Relaxed point defects in Ca3Si2P4 (P21/c)

Each is one defect in a periodic cell, named by the atoms that it adds and removes. Nearby atoms may have rearranged, and its site needn't be the most stable one. Unless it was free, the lattice is the bulk crystal's, which may come from another functional.

Si in place of one P atom (Ca36P47Si25, charge +1), loosely relaxed in r2SCAN:
108
Lattice="-9.6652 0 6.4334 1.9447 0 12.8744 0 17.2406 0" pbc="T T T"
P -0.77 7.516 1.582
Si 0.214 11.373 1.638
P -0.547 16.164 1.625
P -1.05 3.203 1.793
Si -2.718 2.217 3.039
Ca -3.039 16.166 3.12
Ca -3.199 7.61 3.207
Ca -2.765 11.742 3.153
Ca 0.185 5.409 3.312
Si 0.195 15.031 3.385
Ca 0.354 9.31 3.573
Si -3.762 4.168 3.783
P -5.341 12.108 4.597
P -1.49 14.019 4.595
P -5.466 16.075 4.723
P -1.978 1.06 4.776
P -5.554 3.452 5.009
P -2.373 5.444 5.037
P -5.533 7.522 4.985
P -2.036 9.649 4.97
Si -7.123 12.88 5.793
Si -0.101 12.78 5.872
Si -8.237 10.913 6.189
Si -4.062 6.442 6.275
Ca -4.015 14.103 6.335
Ca -4.404 1.013 6.395
Ca -4.456 9.772 6.424
Ca -7.79 16.267 6.435
Ca -0.712 16.253 6.443
Ca -8.17 3.169 6.512
Ca -1.083 3.166 6.51
Ca -8.002 7.565 6.522
Ca -0.872 7.498 6.592
Si -1.173 10.841 6.632
Si -5.06 4.47 6.994
P -6.608 13.828 7.814
P 0.289 9.784 7.943
P -2.828 11.845 7.88
P 0.387 13.811 7.853
P -3.383 7.603 8.043
P -6.731 1.187 8.104
P 0.359 1.187 8.107
P -7.351 10.064 8.076
P -3.125 16.199 8.078
P -3.624 3.229 8.222
P -6.852 5.202 8.229
P 0.251 5.154 8.219
Si -8.352 13.123 9.117
Si -1.382 13.091 9.103
Si -5.29 2.223 9.461
Ca 1.373 7.557 9.56
Ca -5.359 11.847 9.624
Ca -5.621 16.188 9.558
Ca -9.156 1.073 9.72
Ca -2.061 1.092 9.728
Ca -2.376 5.45 9.738
Ca -5.745 7.575 9.701
Ca -2.017 9.632 9.689
Si -2.407 15.046 9.828
Si -6.337 4.164 10.204
Si 0.754 4.153 10.214
P -7.965 12.047 11.125
P -0.844 12.066 11.086
P -4.076 14.054 11.078
P -4.552 1.075 11.207
P -8.047 16.082 11.18
P -0.947 16.068 11.178
P -0.933 7.436 11.312
P -4.458 9.681 11.279
P -8.115 3.43 11.442
P -1.037 3.428 11.438
P -8.038 7.361 11.422
P -4.902 5.395 11.452
Si -2.65 12.787 12.296
Si -6.548 6.353 12.737
Si 0.476 6.379 12.688
Ca 0.484 14.106 12.748
Ca -6.976 1.012 12.83
Ca 0.113 1.003 12.838
Ca -6.91 9.683 12.816
Ca 0.206 9.662 12.77
Ca -6.64 14.093 12.789
Ca -3.354 7.533 12.928
Ca -3.278 16.258 12.888
Ca -3.647 3.159 12.96
Si -3.699 10.839 13.021
Si -7.613 4.419 13.439
Si -0.541 4.432 13.429
P -5.354 11.855 14.261
P -2.099 13.778 14.274
P -5.825 7.548 14.44
P -2.235 9.791 14.352
P -5.704 16.209 14.49
P -2.211 1.18 14.556
P -6.185 3.204 14.687
P -2.325 5.174 14.665
Si -3.918 13.101 15.488
Si -7.865 2.209 15.909
Ca -7.929 11.806 15.925
Ca -8.197 16.188 15.978
Ca -4.548 9.642 16.053
Ca -4.641 1.092 16.166
Ca -4.942 5.465 16.198
Si -4.957 15.063 16.221
P -6.641 14.068 17.446
P -7.023 9.606 17.516
P -7.131 1.06 17.653
P -7.497 5.408 17.888

Si in place of one P atom (Ca36P47Si25, charge +3), loosely relaxed in r2SCAN:
108
Lattice="-9.6652 0 6.4334 1.9447 0 12.8744 0 17.2406 0" pbc="T T T"
P -0.304 11.791 1.474
P -0.696 7.594 1.553
P -0.588 16.202 1.647
P -1.04 3.206 1.776
Si -2.711 2.186 3.008
Ca 0.278 5.424 3.145
Ca -3.125 7.528 3.099
Ca -2.86 11.889 3.093
Ca -3.093 16.192 3.122
Si 0.116 15.059 3.393
Si -3.754 4.119 3.722
P -5.432 12.09 4.644
P -1.6 14.088 4.617
P -1.994 1.053 4.769
P -5.511 16.07 4.75
P -2.309 5.363 4.917
P -5.414 7.546 4.856
P -5.528 3.494 5.002
Si -7.236 12.795 5.909
Si -0.206 12.871 5.857
Si -1.725 9.058 5.961
Si -3.961 6.419 6.089
Ca -4.417 1.028 6.402
Ca -0.334 6.781 6.413
Ca -4.613 9.901 6.387
Ca -4.127 14.149 6.38
Ca -1.059 3.085 6.512
Ca -8.126 3.162 6.502
Ca -7.881 7.545 6.49
Ca -7.822 16.254 6.478
Ca -0.746 16.271 6.476
Si -8.29 10.837 6.623
Si -1.431 11.163 6.82
Si -4.981 4.504 6.98
P 0.018 9.6 7.526
P -2.952 7.781 7.566
P -6.751 13.797 7.899
P 0.347 13.784 7.88
P -6.866 9.799 8.026
P -6.729 1.206 8.117
P 0.378 1.174 8.143
P -2.995 11.988 8.091
P -3.161 16.221 8.106
P -3.585 3.257 8.231
P -6.765 5.238 8.193
P 0.344 5.038 8.315
Si -8.553 13.08 9.116
Si -1.425 13.194 9.197
Si -5.279 2.238 9.46
Ca -5.61 7.648 9.56
Ca -5.656 16.195 9.583
Ca 1.438 16.174 9.601
Ca -9.16 1.084 9.725
Ca -2.065 1.111 9.748
Ca -2.261 5.465 9.702
Ca 1.401 7.567 9.667
Ca -9.136 9.556 9.706
Ca -2.026 9.676 9.725
Ca -5.483 11.837 9.685
Si -2.451 15.129 9.892
Si -6.295 4.198 10.181
Si 0.839 4.089 10.3
P -8.117 12.027 11.118
P -0.869 12.092 11.102
P -4.116 14.06 11.095
P -4.565 1.088 11.21
P -7.889 7.436 11.195
P -8.093 16.051 11.193
P -0.986 16.112 11.235
P -0.935 7.482 11.321
P -4.437 9.685 11.3
P -8.101 3.487 11.419
P -1.012 3.456 11.44
P -4.835 5.441 11.395
Si -2.696 12.804 12.32
Si -6.52 6.404 12.644
Si 0.503 6.425 12.689
Ca -6.919 9.696 12.737
Ca -6.984 1 12.837
Ca 0.114 1.013 12.842
Ca 0.159 9.721 12.797
Ca -6.674 14.09 12.798
Ca 0.443 14.106 12.812
Ca -3.639 3.162 12.938
Ca -3.368 7.543 12.942
Ca -3.331 16.278 12.913
Si -3.701 10.84 13.057
Si -7.539 4.425 13.42
Si -0.516 4.461 13.425
P -5.411 11.823 14.268
P -2.214 13.823 14.306
P -5.896 7.583 14.416
P -2.247 9.799 14.423
P -2.225 1.179 14.54
P -5.757 16.181 14.531
P -2.323 5.171 14.634
P -6.144 3.195 14.677
Si -4.012 13.097 15.52
Si -7.812 2.172 15.926
Ca -7.915 11.854 16.026
Ca -4.611 9.638 16.069
Ca -4.635 1.071 16.168
Ca -4.922 5.471 16.15
Si -5.023 15.048 16.28
P -6.692 14.034 17.523
P -7.099 1.034 17.675
P -7.032 9.692 17.711
P -7.456 5.425 17.925

Si in place of one P atom (Ca36P47Si25, charge +2, atomic moments summing to 0.4 μB), relaxed in r2SCAN:
108
Lattice="-9.6652 0 6.4334 1.9447 0 12.8744 0 17.2406 0" pbc="T T T"
P -0.278 11.74 1.387
P -0.714 7.523 1.544
P -0.633 16.224 1.655
P -1.033 3.207 1.793
Si -2.697 2.215 3.04
Ca -2.821 11.764 3.128
Ca -3.132 7.6 3.186
Ca -3.142 16.195 3.158
Ca 0.478 1.132 3.262
Ca 0.226 5.442 3.306
Si -0.043 14.959 3.327
Si -3.729 4.165 3.784
P -5.415 12.046 4.646
P -1.672 14.06 4.634
P -1.948 1.042 4.783
P -5.514 16.087 4.779
P -5.443 7.439 4.919
P -1.851 9.695 4.856
P -5.518 3.44 5.021
P -2.314 5.417 5.021
Si -7.227 12.765 5.806
Si -0.203 12.897 5.938
Si -3.99 6.405 6.264
Ca -4.104 14.079 6.338
Ca -4.401 0.996 6.431
Ca -4.347 9.694 6.371
Ca -7.85 16.28 6.44
Ca -8.149 3.173 6.521
Ca -1.066 3.165 6.514
Ca -7.876 7.514 6.512
Ca -0.788 7.543 6.518
Ca -0.758 16.221 6.49
Si -8.231 10.796 6.562
Si -1.121 10.853 6.598
Si -5.021 4.455 7.004
P -6.725 13.842 7.751
P -2.808 11.846 7.851
P 0.369 13.832 7.92
P -3.268 7.568 8.005
P -6.808 9.835 7.993
P 0.313 9.817 7.955
P 0.371 1.153 8.081
P -3.145 16.153 8.091
P -6.753 1.13 8.164
P -3.616 3.187 8.239
P -6.817 5.176 8.222
P 0.261 5.171 8.206
Si -8.548 13.116 8.803
Si -1.411 13.079 9.139
Si -5.292 2.199 9.48
Ca -5.356 11.852 9.549
Ca -5.696 7.625 9.621
Ca 1.386 7.586 9.607
Ca -9.165 9.48 9.606
Ca -5.59 16.118 9.563
Ca 1.443 16.195 9.604
Ca -2.072 1.081 9.717
Ca -2.361 5.445 9.718
Ca -2.028 9.616 9.671
Si -2.425 15.034 9.87
Si -6.315 4.157 10.202
Si 0.761 4.156 10.193
P -0.906 12.047 11.109
Si -7.941 13.085 11.053
P -4.103 14.056 11.118
P -7.998 15.514 11.133
P -4.57 1.036 11.219
P -0.972 16.083 11.2
P -0.94 7.424 11.313
P -8.021 7.464 11.341
P -4.482 9.719 11.298
P -8.098 3.405 11.431
P -1.032 3.437 11.427
P -4.901 5.409 11.439
Si -2.689 12.783 12.336
Si -6.574 6.392 12.678
Si 0.506 6.382 12.661
Ca 0.08 1.051 12.814
Ca 0.145 9.652 12.752
Ca 0.413 14.075 12.782
Ca -6.925 1.04 12.89
Ca -3.641 3.174 12.947
Ca -3.361 7.524 12.935
Ca -6.892 9.639 12.874
Ca -3.276 16.288 12.907
Si -3.708 10.82 13.059
Ca -6.377 14.098 13.168
Si -7.615 4.445 13.418
Si -0.524 4.442 13.42
P -2.189 13.809 14.316
P -5.84 7.523 14.438
P -2.256 9.771 14.387
P -5.371 11.75 14.359
P -2.218 1.2 14.57
P -5.683 16.308 14.597
P -6.189 3.217 14.671
P -2.3 5.166 14.665
Si -3.965 13.072 15.552
Si -7.865 2.209 15.893
Ca -7.96 11.764 16.025
Ca -4.567 9.569 16.133
Ca -4.626 1.153 16.226
Ca -4.915 5.441 16.181
Si -4.992 15.056 16.293
P -6.702 14.045 17.485
P -7.147 1.086 17.665
P -7.013 9.632 17.713
P -7.479 5.393 17.873

Si in place of one P atom (Ca36P47Si25, atomic moments summing to 0.4 μB), relaxed in r2SCAN:
108
Lattice="-9.6652 0 6.4334 1.9447 0 12.8744 0 17.2406 0" pbc="T T T"
Si -0.28 11.845 1.411
P -0.691 7.554 1.555
P -0.581 16.188 1.665
P -1.04 3.207 1.791
Si -2.718 2.214 3.03
Ca -3.071 16.166 3.148
Ca -3.115 7.623 3.181
Ca -2.868 11.802 3.155
Ca 0.222 5.448 3.291
Si 0.164 15.046 3.42
Si -3.743 4.169 3.763
P -1.522 14.039 4.638
P -5.447 12.048 4.666
P -1.991 1.068 4.783
P -1.85 9.697 4.849
P -5.504 16.062 4.752
P -5.441 7.438 4.888
P -5.532 3.438 4.993
P -2.319 5.412 5.006
Si -7.24 12.767 5.914
Si -0.111 12.791 5.886
Si -3.996 6.403 6.242
Ca -4.346 9.691 6.345
Ca -4.415 0.998 6.402
Ca -4.08 14.071 6.354
Ca -8.158 3.163 6.509
Ca -1.066 3.168 6.511
Ca -7.867 7.516 6.497
Ca -0.781 7.543 6.506
Ca -7.828 16.238 6.467
Ca -0.733 16.245 6.466
Si -8.246 10.756 6.629
Si -1.136 10.835 6.616
Si -5.03 4.452 6.98
P -2.817 11.823 7.855
P -6.667 13.811 7.866
P 0.389 13.8 7.88
P -3.263 7.554 7.99
P -6.751 9.766 7.97
P 0.306 9.796 7.972
P -6.739 1.175 8.114
P 0.351 1.177 8.118
P -3.16 16.182 8.083
P -3.614 3.205 8.225
P -6.819 5.179 8.212
P 0.273 5.178 8.212
Si -8.448 13.113 9.114
Si -1.404 13.074 9.103
Si -5.292 2.212 9.465
Ca -5.682 7.609 9.623
Ca 1.393 7.613 9.619
Ca -5.363 11.785 9.571
Ca -5.644 16.169 9.581
Ca 1.437 16.165 9.58
Ca -9.165 1.085 9.734
Ca -2.082 1.089 9.723
Ca -2.349 5.447 9.724
Ca -9.06 9.569 9.695
Ca -2.018 9.616 9.68
Si -2.441 15.029 9.833
Si -6.317 4.166 10.199
Si 0.775 4.164 10.201
P -7.989 12.055 11.098
P -0.908 12.066 11.096
P -4.114 14.036 11.076
P -4.562 1.069 11.218
P -8.064 16.092 11.209
P -1.005 16.09 11.18
P -8.015 7.428 11.335
P -0.935 7.428 11.328
P -4.445 9.684 11.304
P -8.106 3.438 11.43
P -1.015 3.439 11.433
P -4.893 5.406 11.442
Si -2.702 12.789 12.328
Si -6.565 6.396 12.686
Si 0.522 6.404 12.68
Ca -6.985 1.003 12.848
Ca 0.104 1.005 12.846
Ca -6.929 9.691 12.799
Ca 0.154 9.676 12.771
Ca -6.655 14.075 12.798
Ca 0.357 14.145 12.781
Ca -3.361 7.54 12.942
Ca -3.326 16.251 12.903
Ca -3.637 3.168 12.951
Si -3.723 10.829 13.06
Si -7.602 4.447 13.419
Si -0.512 4.454 13.42
P -5.407 11.819 14.295
P -2.226 13.817 14.319
P -5.845 7.548 14.432
P -2.275 9.786 14.402
P -5.743 16.173 14.539
P -2.222 1.176 14.556
P -6.184 3.203 14.666
P -2.3 5.185 14.65
Si -4.006 13.067 15.551
Si -7.864 2.21 15.902
Ca -7.944 11.782 16.026
Ca -4.592 9.609 16.115
Ca -4.65 1.072 16.17
Ca -4.923 5.448 16.162
Si -5.023 15.023 16.294
P -6.704 14.028 17.539
P -7.139 1.06 17.654
P -7.005 9.644 17.712
P -7.47 5.406 17.877

Si in place of one P atom (Ca72P95Si49, charge -1), relaxed in r2SCAN:
216
Lattice="9.0364 0 12.8769 0 17.2406 0 -16.7569 0 6.4309" pbc="T T T"
P -0.25 11.836 1.379
P -0.705 7.554 1.563
P -0.592 16.189 1.646
P -4.169 1.182 1.68
P -1.051 3.209 1.792
P -4.254 5.187 1.779
Si 1.208 13.038 2.681
Si -5.915 13.079 2.665
Si -2.724 2.216 3.035
Ca -2.76 11.802 3.137
Ca -3.063 16.157 3.145
Ca -3.125 7.639 3.192
Ca -6.535 9.627 3.245
Ca 0.553 9.638 3.239
Ca -6.594 1.076 3.291
Ca 0.49 1.069 3.289
Ca 0.211 5.45 3.3
Ca -6.879 5.456 3.295
Si -6.95 15.03 3.399
Si 0.148 15.001 3.384
Si -3.754 4.17 3.765
P -8.625 14.037 4.641
Si 1.753 11.994 4.683
P -5.417 12.064 4.651
P -1.541 14.054 4.65
P 1.578 16.077 4.746
P -9.083 1.066 4.781
P -1.997 1.072 4.786
P -5.506 16.066 4.753
P -12.542 7.438 4.889
P -5.456 7.445 4.899
P 1.638 7.42 4.9
P -8.962 9.686 4.866
P -1.885 9.692 4.879
P -12.63 3.441 4.995
P -5.543 3.442 4.996
P 1.554 3.433 5.001
P -9.424 5.416 5.007
P -2.337 5.418 5.011
Si -14.296 12.788 5.865
Si -7.202 12.79 5.882
Si -0.075 12.802 5.877
Si -11.099 6.409 6.248
Si -4.01 6.411 6.252
Si 3.085 6.401 6.255
Ca -11.512 0.993 6.403
Ca -4.42 0.997 6.403
Ca 2.672 0.985 6.401
Ca -11.454 9.704 6.354
Ca -4.356 9.709 6.363
Ca 2.734 9.686 6.357
Ca -11.19 14.071 6.362
Ca -4.063 14.07 6.351
Ca 2.999 14.074 6.368
Ca -15.261 3.166 6.514
Ca -8.167 3.171 6.515
Ca -1.073 3.172 6.517
Ca -14.976 7.547 6.502
Ca -7.883 7.55 6.512
Ca -0.79 7.566 6.51
Ca -14.92 16.229 6.459
Ca -7.826 16.24 6.465
Ca -0.735 16.231 6.46
Si -15.334 10.834 6.598
Si -8.234 10.839 6.617
Si -1.141 10.87 6.618
Si -12.131 4.456 6.983
Si -5.04 4.458 6.983
Si 2.055 4.451 6.988
P -13.791 13.809 7.827
P -13.878 9.789 7.935
P -9.906 11.83 7.856
P -2.838 11.825 7.884
P 4.281 11.829 7.871
P -6.7 13.805 7.869
P 0.358 13.814 7.903
P 3.82 7.545 8.01
P -10.371 7.56 7.996
P -3.283 7.557 8.004
P -6.787 9.802 7.97
P 0.29 9.804 7.981
P -13.833 1.177 8.109
P -6.743 1.182 8.116
P 0.35 1.18 8.121
P -10.25 16.182 8.085
P -3.168 16.184 8.092
P 3.933 16.186 8.096
P -10.713 3.206 8.224
P -3.623 3.209 8.227
P 3.47 3.202 8.233
P -13.919 5.18 8.211
P -6.827 5.183 8.216
P 0.268 5.184 8.219
Si -8.489 13.079 9.099
Si -1.419 13.085 9.114
Si 5.694 13.071 9.107
Si -12.389 2.209 9.465
Si -5.296 2.215 9.469
Si 1.797 2.211 9.473
Ca -12.801 7.634 9.619
Ca -5.707 7.627 9.622
Ca 1.388 7.635 9.618
Ca -12.487 11.797 9.583
Ca -5.36 11.795 9.574
Ca 1.72 11.799 9.559
Ca -12.752 16.142 9.574
Ca -5.65 16.165 9.576
Ca 1.437 16.154 9.576
Ca -9.172 1.077 9.729
Ca -2.078 1.077 9.729
Ca 5.013 1.077 9.732
Ca 4.729 5.45 9.74
Ca -9.459 5.455 9.732
Ca -2.36 5.453 9.731
Ca -9.112 9.626 9.681
Ca -2.026 9.629 9.681
Ca 5.073 9.628 9.688
Si -9.516 15.032 9.836
Si -2.447 15.033 9.847
Si 4.663 15.027 9.839
Si -13.418 4.163 10.199
Si -6.326 4.167 10.202
Si 0.768 4.167 10.205
P -7.986 12.064 11.086
P -0.91 12.067 11.099
P 6.199 12.066 11.097
P -11.183 14.043 11.069
P -4.121 14.043 11.096
P 2.99 14.035 11.084
P -11.657 1.06 11.214
P -4.565 1.069 11.221
P 2.525 1.064 11.225
P -8.07 16.072 11.189
P -0.993 16.067 11.197
P 6.106 16.066 11.193
P -8.026 7.44 11.335
P -0.937 7.445 11.336
P 6.155 7.442 11.338
P -11.513 9.665 11.3
P -4.452 9.682 11.308
P 2.642 9.69 11.308
P -8.114 3.443 11.433
P -1.022 3.442 11.436
P 6.07 3.435 11.439
P -11.998 5.408 11.441
P -4.907 5.414 11.445
P 2.184 5.417 11.449
Si -9.78 12.787 12.313
Si -2.695 12.789 12.325
Si 4.41 12.788 12.324
Si -6.58 6.408 12.687
Si 0.51 6.411 12.688
Si 7.599 6.409 12.693
Ca -6.994 0.999 12.839
Ca 0.1 0.999 12.841
Ca -6.938 9.7 12.794
Ca 0.157 9.706 12.794
Ca 7.259 9.71 12.801
Ca -6.657 14.073 12.793
Ca 0.44 14.072 12.789
Ca 7.543 14.075 12.797
Ca 7.196 0.989 12.851
Ca -10.746 3.164 12.949
Ca -10.455 7.544 12.947
Ca -3.365 7.548 12.949
Ca -10.402 16.238 12.897
Ca -3.31 16.244 12.906
Ca 3.788 16.242 12.907
Ca -3.647 3.173 12.952
Ca 3.444 3.171 12.957
Ca 3.731 7.552 12.951
Si -10.812 10.833 13.047
Si -3.722 10.835 13.056
Si 3.376 10.838 13.057
Si -7.613 4.456 13.421
Si -0.52 4.458 13.423
Si 6.57 4.456 13.425
P -5.394 11.828 14.297
P 1.701 11.832 14.299
P -9.276 13.802 14.303
P -2.183 13.802 14.308
P 4.907 13.804 14.311
P -5.852 7.557 14.437
P 1.24 7.562 14.438
P -9.364 9.801 14.406
P -2.271 9.802 14.406
P 4.82 9.804 14.412
P -5.736 16.186 14.519
P 1.356 16.18 14.524
P -9.315 1.18 14.551
P -2.222 1.183 14.554
P -6.193 3.208 14.662
P 0.898 3.209 14.667
P -9.402 5.178 14.65
P -2.306 5.184 14.655
Si -3.973 13.08 15.534
Si -7.868 2.212 15.904
Si -0.776 2.216 15.908
Ca -7.941 11.79 16.01
Ca -0.845 11.793 16.012
Ca -8.223 16.162 16.012
Ca -1.13 16.163 16.015
Ca -8.282 7.626 16.057
Ca -1.185 7.628 16.061
Ca -4.594 9.622 16.121
Ca -4.652 1.079 16.169
Ca -4.937 5.452 16.172
Si -5.004 15.033 16.267
Si -8.9 4.164 16.638
Si -1.806 4.168 16.642
P -3.467 12.061 17.512
P -6.68 14.036 17.494
P -3.556 16.069 17.615
P -7.139 1.065 17.653
P -7.022 9.673 17.723
P -7.484 5.411 17.881
